Relaxed structures from a DFT study of an adlayer of OH on Ni-terminated δ-Ni2Si(100) (axes b < a < c)

They can include metastable forms and reference structures, such as a clean host or a free molecule. Learned potentials proposed many of the starting structures, and made any amorphous part.

A slab (H12Ni48O12Si24), relaxed in rev-vdW-DF2 with the first 32 atoms held:
96
Lattice="10.2355 0 0 -0.551 10.2207 0 0 0 22.5" pbc="T T F"
Ni 0.311 1.679 6
Ni 7.85 4.234 6
Ni 5.154 6.789 6
Ni 2.457 9.344 6
Ni 4.737 0.949 6.646
Ni 2.041 3.504 6.646
Ni 9.58 6.059 6.646
Ni 6.883 8.614 6.646
Si 9.008 0.055 6.872
Si 6.311 2.61 6.872
Si 3.615 5.165 6.872
Si 0.918 7.72 6.872
Si 2.542 1.332 7.232
Si -0.155 3.887 7.232
Si 7.384 6.443 7.232
Si 4.687 8.998 7.232
Ni 8.507 2.226 7.459
Ni 5.81 4.782 7.459
Ni 3.114 7.337 7.459
Ni 0.417 9.892 7.459
Ni 6.777 0.401 8.104
Ni 4.081 2.956 8.104
Ni 1.384 5.511 8.104
Ni 8.923 8.067 8.104
Ni 0.762 2.154 8.508
Ni 8.3 4.709 8.508
Ni 5.604 7.264 8.508
Ni 2.907 9.819 8.508
Ni 9.268 0.329 9.154
Ni 6.571 2.884 9.154
Ni 3.874 5.439 9.154
Ni 1.178 7.994 9.154
Si 2.312 3.782 9.349
Si 9.832 6.321 9.302
Si 7.098 8.852 9.315
Si 4.97 1.204 9.388
Si 3.364 7.636 9.737
Si 8.707 2.515 9.776
Si 6.12 4.987 9.771
Si 0.644 10.142 9.788
Ni 2.773 1.601 9.925
Ni 0.123 4.155 9.876
Ni 7.675 6.678 10.041
Ni 4.896 9.233 10.072
Ni 7.041 0.875 10.534
Ni 1.87 5.97 10.548
Ni 4.479 3.382 10.598
Ni 9.429 8.426 10.678
Ni 5.28 6.769 10.865
Ni 0.343 1.823 10.959
Ni 8.149 4.372 11.051
Ni 2.428 9.481 11.156
Si 8.931 0.145 11.524
Ni 6.885 8.528 11.538
Ni 1.918 3.596 11.621
Ni 9.822 6.052 11.554
Ni 4.643 1.007 11.692
Si 3.653 5.132 12.05
Ni 3.27 7.353 12.001
Ni 5.898 4.647 12.055
Ni 8.318 2.214 12.151
Si 1.017 7.811 12.182
Si 2.394 1.414 12.251
Ni 0.244 9.968 12.313
Si 6.147 2.454 12.637
Si 7.977 6.849 12.617
Si 10.027 3.81 12.659
Ni 6.691 0.199 12.878
Ni 1.569 5.682 13.037
Ni 3.954 3.076 13.11
Si 4.052 9.412 13.123
O 6.756 5.849 13.408
H 5.374 7.512 13.371
Ni 8.269 9.276 13.426
O 4.466 7.801 13.626
O 9.489 2.571 13.813
O 3.362 4.982 13.906
H 9.911 1.665 13.955
O 2.591 1.773 14.019
O 1.079 7.592 13.96
O 0.042 4.857 14.064
O 0.129 0.113 14.17
H 7.086 5.462 14.245
O 8.613 7.338 14.155
O 5.676 2.74 14.326
H 9.593 7.269 14.273
H 1.776 2.149 14.406
H 3.923 5.609 14.412
H 1.798 8.151 14.354
H 3.229 0.278 14.549
O 3.147 9.629 14.525
O 6.784 9.886 14.586
H 5.578 1.911 14.837
H 0.162 4.346 14.889
H 0.059 9.87 14.879
H 7.726 0.438 15.039

A slab (H12Ni48O12Si24), relaxed in rev-vdW-DF2 with the first 32 atoms held:
96
Lattice="10.2355 0 0 -0.551 10.2207 0 0 0 22.5" pbc="T T F"
Ni 0.311 1.679 6
Ni 7.85 4.234 6
Ni 5.154 6.789 6
Ni 2.457 9.344 6
Ni 4.737 0.949 6.646
Ni 2.041 3.504 6.646
Ni 9.58 6.059 6.646
Ni 6.883 8.614 6.646
Si 9.008 0.055 6.872
Si 6.311 2.61 6.872
Si 3.615 5.165 6.872
Si 0.918 7.72 6.872
Si 2.542 1.332 7.232
Si -0.155 3.887 7.232
Si 7.384 6.443 7.232
Si 4.687 8.998 7.232
Ni 8.507 2.226 7.459
Ni 5.81 4.782 7.459
Ni 3.114 7.337 7.459
Ni 0.417 9.892 7.459
Ni 6.777 0.401 8.104
Ni 4.081 2.956 8.104
Ni 1.384 5.511 8.104
Ni 8.923 8.067 8.104
Ni 0.762 2.154 8.508
Ni 8.3 4.709 8.508
Ni 5.604 7.264 8.508
Ni 2.907 9.819 8.508
Ni 9.268 0.329 9.154
Ni 6.571 2.884 9.154
Ni 3.874 5.439 9.154
Ni 1.178 7.994 9.154
Si 2.311 3.764 9.317
Si 9.825 6.317 9.277
Si 7.097 8.86 9.321
Si 4.954 1.201 9.409
Si 8.705 2.513 9.773
Si 6.131 5.002 9.751
Si 3.355 7.649 9.758
Si 0.653 10.134 9.792
Ni 0.131 4.151 9.895
Ni 2.757 1.599 9.986
Ni 7.674 6.701 10.041
Ni 4.894 9.241 10.045
Ni 7.027 0.855 10.532
Ni 4.55 3.32 10.599
Ni 1.839 6.01 10.561
Ni 9.418 8.438 10.639
Ni 5.308 6.824 10.841
Ni 0.326 1.78 10.965
Ni 8.162 4.404 11.023
Ni 2.421 9.464 11.178
Ni 9.817 6.083 11.518
Si 8.939 0.173 11.567
Ni 1.912 3.55 11.58
Ni 6.902 8.591 11.554
Ni 4.579 1.011 11.744
Si 3.704 5.185 11.694
Ni 5.942 4.708 12.03
Ni 8.226 2.248 12.118
Ni 3.31 7.364 12.056
Si 1.057 7.722 12.206
Ni 0.248 9.885 12.324
Si 2.331 1.444 12.402
Si 9.989 3.822 12.561
Si 7.975 6.893 12.605
Si 6.045 2.501 12.653
Ni 6.687 0.262 12.901
Ni 3.893 3.387 13.047
Ni 1.81 5.461 13.062
Si 4.062 9.475 13.214
O 6.733 5.92 13.393
H 5.363 7.517 13.462
Ni 8.293 9.386 13.509
O 4.455 7.851 13.642
H 9.995 1.747 13.675
O 9.466 2.57 13.734
O -0.026 4.883 13.917
O 1.175 7.373 13.927
O 2.182 1.611 14.136
O 8.621 7.36 14.121
H 7.034 5.553 14.25
H 9.603 7.304 14.244
O -0.168 9.803 14.222
O 5.562 2.862 14.318
H 1.694 8.054 14.418
H 2.32 2.549 14.472
O 2.713 4.211 14.452
H 3.173 0.299 14.621
O 3.19 9.707 14.611
O 6.805 10.001 14.618
H 0.689 0.399 14.663
H 0.181 4.39 14.739
H 5.367 2.058 14.841
H 7.679 0.584 15.069
H 3.296 4.667 15.085

A slab (H13Ni48O13Si24), relaxed in rev-vdW-DF2 with the first 32 atoms held:
98
Lattice="10.2355 0 0 -0.551 10.2207 0 0 0 22.5" pbc="T T F"
Ni 0.311 1.679 6
Ni 7.85 4.234 6
Ni 5.154 6.789 6
Ni 2.457 9.344 6
Ni 4.737 0.949 6.646
Ni 2.041 3.504 6.646
Ni 9.58 6.059 6.646
Ni 6.883 8.614 6.646
Si 9.008 0.055 6.872
Si 6.311 2.61 6.872
Si 3.615 5.165 6.872
Si 0.918 7.72 6.872
Si 2.542 1.332 7.232
Si -0.155 3.887 7.232
Si 7.384 6.443 7.232
Si 4.687 8.998 7.232
Ni 8.507 2.226 7.459
Ni 5.81 4.782 7.459
Ni 3.114 7.337 7.459
Ni 0.417 9.892 7.459
Ni 6.777 0.401 8.104
Ni 4.081 2.956 8.104
Ni 1.384 5.511 8.104
Ni 8.923 8.067 8.104
Ni 0.762 2.154 8.508
Ni 8.3 4.709 8.508
Ni 5.604 7.264 8.508
Ni 2.907 9.819 8.508
Ni 9.268 0.329 9.154
Ni 6.571 2.884 9.154
Ni 3.874 5.439 9.154
Ni 1.178 7.994 9.154
Si 2.302 3.767 9.236
Si 9.835 6.331 9.348
Si 7.027 8.875 9.349
Si 4.971 1.154 9.458
Si 3.383 7.673 9.732
Si 0.647 10.164 9.707
Si 8.712 2.517 9.758
Si 6.136 4.999 9.774
Ni 2.768 1.598 9.945
Ni 0.126 4.149 9.879
Ni 7.689 6.75 9.995
Ni 7.034 0.718 10.463
Ni 4.472 3.382 10.517
Ni 1.854 6.005 10.538
Ni 4.715 9.249 10.609
Ni 9.533 8.486 10.765
Ni 5.319 6.752 10.904
Ni 0.299 1.742 11.047
Ni 8.112 4.475 10.958
Ni 2.261 9.564 11.267
Ni 1.997 3.595 11.465
Si 8.912 0.174 11.639
Ni 9.851 6.043 11.637
Ni 6.944 8.525 11.583
Si 3.716 5.19 11.743
Ni 4.607 1.257 11.806
Ni 8.114 2.306 11.96
Ni 3.285 7.418 12.021
Ni 5.901 4.434 12.12
Si 1.053 7.745 12.242
Si 2.295 1.454 12.286
Si -0.193 3.792 12.322
Si 7.981 6.831 12.668
Ni 0.131 9.998 12.68
Ni 6.55 0.227 12.849
Ni 1.692 5.593 13.032
Si 3.919 9.527 13.116
Ni 3.793 3.364 13.166
Si 6.115 2.464 13.349
O 6.824 5.712 13.38
H 5.3 7.721 13.457
Ni 8.097 9.406 13.588
O 4.37 7.944 13.693
O 0.782 8.37 13.839
O 9.971 3.438 13.935
O 2.365 2.006 13.959
O 7.628 2.57 14.094
H 8.553 3.069 14.137
H 1.503 2.429 14.221
O 3.143 4.934 14.228
O 8.503 7.411 14.204
O 10.086 0.342 14.329
H 9.793 1.277 14.276
H 7.105 5.405 14.266
H 1.591 8.718 14.305
H 3.841 5.603 14.373
H 9.47 7.39 14.4
H 3.063 0.445 14.537
O 3.045 9.836 14.532
O 6.533 9.914 14.599
O 5.121 2.665 14.73
H 0.187 4.736 14.685
O 0.636 5.646 14.821
H 7.347 0.498 15.091
H 4.748 1.849 15.117
H 1.4 5.475 15.409

A slab (H13Ni48O13Si24), relaxed in rev-vdW-DF2 with the first 32 atoms held:
98
Lattice="10.2355 0 0 -0.551 10.2207 0 0 0 22.5" pbc="T T F"
Ni 0.311 1.679 6
Ni 7.85 4.234 6
Ni 5.154 6.789 6
Ni 2.457 9.344 6
Ni 4.737 0.949 6.646
Ni 2.041 3.504 6.646
Ni 9.58 6.059 6.646
Ni 6.883 8.614 6.646
Si 9.008 0.055 6.872
Si 6.311 2.61 6.872
Si 3.615 5.165 6.872
Si 0.918 7.72 6.872
Si 2.542 1.332 7.232
Si -0.155 3.887 7.232
Si 7.384 6.443 7.232
Si 4.687 8.998 7.232
Ni 8.507 2.226 7.459
Ni 5.81 4.782 7.459
Ni 3.114 7.337 7.459
Ni 0.417 9.892 7.459
Ni 6.777 0.401 8.104
Ni 4.081 2.956 8.104
Ni 1.384 5.511 8.104
Ni 8.923 8.067 8.104
Ni 0.762 2.154 8.508
Ni 8.3 4.709 8.508
Ni 5.604 7.264 8.508
Ni 2.907 9.819 8.508
Ni 9.268 0.329 9.154
Ni 6.571 2.884 9.154
Ni 3.874 5.439 9.154
Ni 1.178 7.994 9.154
Si 2.315 3.773 9.263
Si 9.836 6.317 9.315
Si 7.078 8.867 9.33
Si 4.974 1.196 9.393
Si 3.367 7.642 9.731
Si 0.645 10.188 9.692
Si 8.72 2.486 9.79
Si 6.128 4.996 9.756
Ni 2.771 1.611 9.935
Ni 0.144 4.138 9.9
Ni 7.68 6.7 9.991
Ni 4.867 9.223 10.226
Ni 7.068 0.869 10.513
Ni 1.841 5.971 10.505
Ni 4.527 3.401 10.623
Ni 9.5 8.493 10.724
Ni 5.272 6.729 10.902
Ni 8.141 4.347 10.959
Ni 0.325 1.767 11.085
Ni 2.231 9.49 11.18
Ni 2.087 3.603 11.491
Ni 6.927 8.462 11.546
Si 8.899 0.147 11.629
Ni 9.742 6.058 11.587
Ni 4.525 0.992 11.67
Ni 6.031 4.614 12.041
Ni 3.249 7.393 11.99
Si 3.755 5.176 12.139
Si 1.003 7.757 12.179
Si 2.289 1.395 12.293
Ni 8.313 2.287 12.258
Si -0.102 3.848 12.4
Si 6.077 2.402 12.614
Ni 0.097 9.967 12.674
Ni 6.54 0.118 12.777
Ni 1.529 5.648 12.847
Si 8.016 6.875 12.763
Ni 3.864 2.997 13.087
Si 3.924 9.455 13.148
O 6.813 5.816 13.433
H 5.223 7.547 13.534
Ni 8.053 9.283 13.553
O 4.302 7.86 13.673
O 3.98 4.883 13.839
O 0.807 8.312 13.825
O 2.377 1.869 13.997
O 0.175 3.602 14.075
O 8.284 2.133 14.185
O 10.04 0.171 14.319
H 9.538 1.043 14.318
H 1.554 2.378 14.253
O 5.519 2.608 14.255
H 6.997 5.457 14.324
O 8.602 7.356 14.303
H 1.615 8.721 14.257
H 3.182 5.163 14.421
H 9.569 7.564 14.375
H 8.836 2.857 14.548
O 3.022 9.751 14.535
O 6.54 10.01 14.543
H 3.116 0.407 14.591
H 0.649 4.378 14.551
H 7.497 0.671 14.786
H 5.545 1.794 14.796
O 1.681 5.506 14.762
H 1.513 6.326 15.255

A slab (H13Ni48O13Si24), relaxed in rev-vdW-DF2 with the first 32 atoms held:
98
Lattice="10.2355 0 0 -0.551 10.2207 0 0 0 22.5" pbc="T T F"
Ni 0.311 1.679 6
Ni 7.85 4.234 6
Ni 5.154 6.789 6
Ni 2.457 9.344 6
Ni 4.737 0.949 6.646
Ni 2.041 3.504 6.646
Ni 9.58 6.059 6.646
Ni 6.883 8.614 6.646
Si 9.008 0.055 6.872
Si 6.311 2.61 6.872
Si 3.615 5.165 6.872
Si 0.918 7.72 6.872
Si 2.542 1.332 7.232
Si -0.155 3.887 7.232
Si 7.384 6.443 7.232
Si 4.687 8.998 7.232
Ni 8.507 2.226 7.459
Ni 5.81 4.782 7.459
Ni 3.114 7.337 7.459
Ni 0.417 9.892 7.459
Ni 6.777 0.401 8.104
Ni 4.081 2.956 8.104
Ni 1.384 5.511 8.104
Ni 8.923 8.067 8.104
Ni 0.762 2.154 8.508
Ni 8.3 4.709 8.508
Ni 5.604 7.264 8.508
Ni 2.907 9.819 8.508
Ni 9.268 0.329 9.154
Ni 6.571 2.884 9.154
Ni 3.874 5.439 9.154
Ni 1.178 7.994 9.154
Si 2.305 3.772 9.233
Si 9.837 6.322 9.333
Si 7.089 8.859 9.342
Si 4.978 1.197 9.389
Si 6.13 5.004 9.748
Si 3.363 7.652 9.721
Si 0.64 10.185 9.694
Si 8.709 2.488 9.796
Ni 2.77 1.609 9.921
Ni 0.128 4.138 9.892
Ni 7.696 6.697 10.052
Ni 4.883 9.23 10.159
Ni 7.076 0.866 10.524
Ni 4.512 3.371 10.574
Ni 1.865 5.98 10.563
Ni 9.517 8.493 10.74
Ni 5.277 6.758 10.88
Ni 8.1 4.346 10.985
Ni 0.316 1.765 11.079
Ni 2.253 9.528 11.15
Ni 2.053 3.605 11.453
Si 8.906 0.136 11.648
Ni 9.774 6.039 11.609
Ni 6.909 8.493 11.568
Ni 4.563 1.006 11.674
Ni 5.91 4.619 12.028
Si 3.682 5.204 11.961
Ni 3.287 7.471 11.975
Si 1.032 7.773 12.187
Si 2.319 1.421 12.27
Ni 8.298 2.268 12.284
Si -0.123 3.815 12.346
Si 6.073 2.441 12.655
Si 7.937 6.821 12.71
Ni 0.131 10.024 12.664
Ni 6.6 0.183 12.826
Ni 1.507 5.691 13.005
Ni 3.874 3.106 13.054
Si 3.999 9.478 13.156
O 6.729 5.758 13.426
H 5.321 7.625 13.443
Ni 8.124 9.249 13.581
O 4.396 7.87 13.685
O 0.855 8.484 13.747
O 3.351 5.085 13.767
O 2.452 1.932 13.963
O 0.26 3.593 14
O 8.274 2.201 14.216
H 1.631 2.454 14.213
H 7.039 5.329 14.249
O 8.591 7.277 14.204
H 1.683 8.831 14.188
O 10.068 0.223 14.314
H 9.547 1.078 14.303
O 5.504 2.787 14.278
H 3.89 5.706 14.305
H 8.913 2.876 14.526
H 0.365 4.504 14.522
H 9.517 6.936 14.459
O 3.102 9.786 14.544
H 3.203 0.445 14.582
O 6.618 9.983 14.572
O 0.569 5.925 14.715
H 7.56 0.634 14.852
H 5.499 2.024 14.89
H 1.176 6.225 15.413

A slab (H14Ni48O14Si24), relaxed in rev-vdW-DF2 with the first 32 atoms held:
100
Lattice="10.2355 0 0 -0.551 10.2207 0 0 0 22.5" pbc="T T F"
Ni 0.311 1.679 6
Ni 7.85 4.234 6
Ni 5.154 6.789 6
Ni 2.457 9.344 6
Ni 4.737 0.949 6.646
Ni 2.041 3.504 6.646
Ni 9.58 6.059 6.646
Ni 6.883 8.614 6.646
Si 9.008 0.055 6.872
Si 6.311 2.61 6.872
Si 3.615 5.165 6.872
Si 0.918 7.72 6.872
Si 2.542 1.332 7.232
Si -0.155 3.887 7.232
Si 7.384 6.443 7.232
Si 4.687 8.998 7.232
Ni 8.507 2.226 7.459
Ni 5.81 4.782 7.459
Ni 3.114 7.337 7.459
Ni 0.417 9.892 7.459
Ni 6.777 0.401 8.104
Ni 4.081 2.956 8.104
Ni 1.384 5.511 8.104
Ni 8.923 8.067 8.104
Ni 0.762 2.154 8.508
Ni 8.3 4.709 8.508
Ni 5.604 7.264 8.508
Ni 2.907 9.819 8.508
Ni 9.268 0.329 9.154
Ni 6.571 2.884 9.154
Ni 3.874 5.439 9.154
Ni 1.178 7.994 9.154
Si 4.961 1.216 9.283
Si 9.804 6.326 9.282
Si 2.313 3.759 9.365
Si 7.155 8.87 9.363
Si 6.077 5.079 9.692
Si 0.684 10.188 9.693
Si 8.776 2.414 9.784
Si 3.383 7.524 9.785
Ni 0.124 4.136 9.915
Ni 4.966 9.246 9.915
Ni 2.747 1.609 10.099
Ni 7.589 6.72 10.1
Ni 7.155 0.86 10.586
Ni 4.479 3.429 10.614
Ni 1.762 5.968 10.586
Ni 9.322 8.539 10.613
Ni 8.087 4.232 10.864
Ni 2.694 9.342 10.865
Ni 0.417 1.809 11.252
Ni 5.259 6.921 11.252
Ni 4.694 0.978 11.468
Ni 9.537 6.089 11.467
Ni 2.038 3.673 11.633
Ni 6.882 8.786 11.631
Ni 6.067 4.714 11.885
Ni 0.673 9.822 11.887
Si 6.174 2.503 12.133
Si 0.78 7.612 12.136
Ni 8.432 2.232 12.208
Ni 3.037 7.341 12.208
Si 9.184 0.06 12.27
Si 9.996 3.994 12.328
Si 3.791 5.169 12.266
Si 4.603 9.104 12.329
Si 2.084 1.689 12.914
Si 6.925 6.803 12.913
Ni 7.022 0.457 13.137
Ni 3.921 2.92 13.051
Ni 1.631 5.566 13.14
Ni 8.763 8.032 13.05
O 2.102 0.109 13.607
O 6.945 5.223 13.605
O 5.66 2.276 13.819
H 7.878 4.847 13.819
O 0.263 7.39 13.822
H 2.482 9.952 13.822
O 9.374 4.369 13.87
O 3.982 9.475 13.872
O 4.228 4.84 13.964
O 9.069 9.953 13.967
O 8.073 1.943 14.119
H 5.196 4.898 14.147
O 2.68 7.046 14.119
H -0.199 10.013 14.149
O 2.352 2.441 14.39
O 7.191 7.554 14.389
H 8.857 1.517 14.519
H 6.324 2.577 14.485
H -0.132 4.583 14.547
H 3.464 6.616 14.515
H 0.921 7.697 14.49
H 4.711 9.692 14.547
H 1.966 3.41 14.645
H 6.806 8.525 14.645
O 1.399 4.663 14.854
O 6.244 9.778 14.854
H 7.263 0.091 15.518
H 1.863 5.199 15.52
